Relaxed point defects in ZrSi (Cmcm)

Each is one defect in a periodic cell, named by the atoms that it adds and removes. Nearby atoms may have rearranged, and its site needn't be the most stable one. Unless it was free, the lattice is the bulk crystal's, which may come from another functional.

Re in place of one Si atom (ReSi23Zr24), relaxed in r2SCAN:
48
Lattice="0 -9.9453 0 5.6521 4.9726 -7.5214 5.6521 -4.9726 7.5214" pbc="T T T"
Zr 5.658 -3.522 -6.579
Re 5.657 -0.854 -6.579
Zr 5.657 -6.408 -4.706
Si 3.766 -4.196 -4.698
Si 7.548 -4.195 -4.698
Zr 3.775 -1.419 -4.697
Zr 7.54 -1.419 -4.697
Si 5.658 0.767 -4.703
Si 3.776 -5.745 -2.825
Si 7.539 -5.745 -2.826
Zr 5.657 -3.535 -2.813
Si 5.658 -0.766 -2.789
Zr 3.778 1.444 -2.823
Zr 7.536 1.444 -2.823
Si 1.896 -9.168 -0.939
Si 5.657 -9.168 -0.932
Si 9.419 -9.168 -0.939
Zr 1.888 -6.392 -0.941
Zr 5.657 -6.408 -0.939
Zr 9.427 -6.392 -0.94
Si 3.77 -4.193 -0.936
Si 7.545 -4.193 -0.937
Zr 3.778 -1.442 -0.936
Zr 7.537 -1.442 -0.936
Zr 3.783 -8.507 0.942
Zr 7.531 -8.507 0.942
Si 3.785 -5.738 0.942
Si 7.529 -5.739 0.942
Zr 1.882 -3.516 0.942
Zr 5.658 -3.525 0.942
Zr 9.432 -3.517 0.942
Si 1.9 -0.774 0.942
Si 5.658 -0.774 0.942
Si 9.414 -0.774 0.942
Zr 3.778 -11.387 2.82
Zr 7.537 -11.387 2.82
Si 5.657 -9.168 2.816
Zr 5.657 -6.408 2.824
Si 3.77 -4.193 2.82
Si 7.545 -4.193 2.821
Si 5.658 -10.711 4.673
Zr 3.778 -8.501 4.707
Zr 7.537 -8.501 4.707
Si 3.776 -5.745 4.709
Si 7.539 -5.745 4.71
Zr 5.657 -3.535 4.697
Si 5.657 -9.178 6.587
Zr 5.657 -6.408 6.59
